Relaxed structures: MgHf2N3I

One point defect at a time was put into MgHf2N3I: N vacancy (6-fold site); N interstitial. The perfect cell has 28 atoms. Its lattice was held, and the atoms relaxed.

MgHf2N3I (P4/mmm), relaxed in r2SCAN:
{"group": "P4/mmm", "cell": {"a": 3.167, "c": 10.474}, "sites": [["Hf", "2g", 0, 0, 0.2992], ["I", "1a", 0, 0, 0], ["Mg", "1d", 0.5, 0.5, 0.5], ["N", "1b", 0, 0, 0.5], ["N", "2h", 0.5, 0.5, 0.2932]]}

MgHf2N3I (P4/mmm), relaxed in PBEsol:
{"group": "P4/mmm", "cell": {"a": 3.143, "c": 10.45}, "sites": [["Hf", "2g", 0, 0, 0.299], ["I", "1a", 0, 0, 0], ["Mg", "1d", 0.5, 0.5, 0.5], ["N", "1b", 0, 0, 0.5], ["N", "2h", 0.5, 0.5, 0.291]]}

A neutral N vacancy (6-fold site) in MgHf2N3I (P4/mmm), 28-atom cell, relaxed in r2SCAN:
{"group": "I4/mmm", "cell": {"a": 6.335, "c": 20.948}, "sites": [["Hf", "4e", 0, 0, 0.1118], ["Hf", "4e", 0, 0, 0.3996], ["Hf", "8g", 0, 0.5, 0.1008], ["I", "4d", 0, 0.5, 0.25], ["I", "4e", 0, 0, 0.2516], ["Mg", "8h", 0.2491, 0.2491, 0.5], ["N", "2b", 0, 0, 0.5], ["N", "4c", 0, 0.5, 0], ["N", "16m", 0.2475, 0.2475, 0.1037]]}

A neutral N vacancy (6-fold site) in MgHf2N3I (P4/mmm), 28-atom cell, relaxed in PBEsol:
{"group": "I4/mmm", "cell": {"a": 6.285, "c": 20.9}, "sites": [["Hf", "4e", 0, 0, 0.112], ["Hf", "4e", 0, 0, 0.3997], ["Hf", "8g", 0, 0.5, 0.101], ["I", "4d", 0, 0.5, 0.25], ["I", "4e", 0, 0, 0.2522], ["Mg", "8h", 0.2498, 0.2498, 0.5], ["N", "2b", 0, 0, 0.5], ["N", "4c", 0, 0.5, 0], ["N", "16m", 0.2476, 0.2476, 0.1048]]}

A neutral N interstitial in MgHf2N3I (P4/mmm), 28-atom cell, relaxed in r2SCAN:
{"group": "I4mm", "cell": {"a": 6.335, "c": 20.948}, "sites": [["Hf", "8c", 0.2468, 0.2468, 0.3986], ["Hf", "8c", 0.2489, 0.2489, 0.1007], ["I", "8c", 0.2484, 0.2484, 0.7476], ["Mg", "2a", 0, 0, 0.0007], ["Mg", "2a", 0, 0, 0.509], ["Mg", "4b", 0, 0.5, 0.0008], ["N", "2a", 0, 0, 0.1062], ["N", "2a", 0, 0, 0.3535], ["N", "2a", 0, 0, 0.4199], ["N", "2a", 0, 0, 0.607], ["N", "2a", 0, 0, 0.8977], ["N", "4b", 0, 0.5, 0.1046], ["N", "4b", 0, 0.5, 0.3969], ["N", "8c", 0.2474, 0.2474, 0.0023]]}

A neutral N interstitial in MgHf2N3I (P4/mmm), 28-atom cell, relaxed in PBEsol:
{"group": "I4mm", "cell": {"a": 6.285, "c": 20.9}, "sites": [["Hf", "8c", 0.2474, 0.2474, 0.3982], ["Hf", "8c", 0.249, 0.249, 0.1008], ["I", "8c", 0.2485, 0.2485, 0.748], ["Mg", "2a", 0, 0, 0.0008], ["Mg", "2a", 0, 0, 0.509], ["Mg", "4b", 0, 0.5, 0.0007], ["N", "2a", 0, 0, 0.1074], ["N", "2a", 0, 0, 0.353], ["N", "2a", 0, 0, 0.4192], ["N", "2a", 0, 0, 0.6081], ["N", "2a", 0, 0, 0.8971], ["N", "4b", 0, 0.5, 0.1057], ["N", "4b", 0, 0.5, 0.3957], ["N", "8c", 0.2476, 0.2476, 0.0021]]}
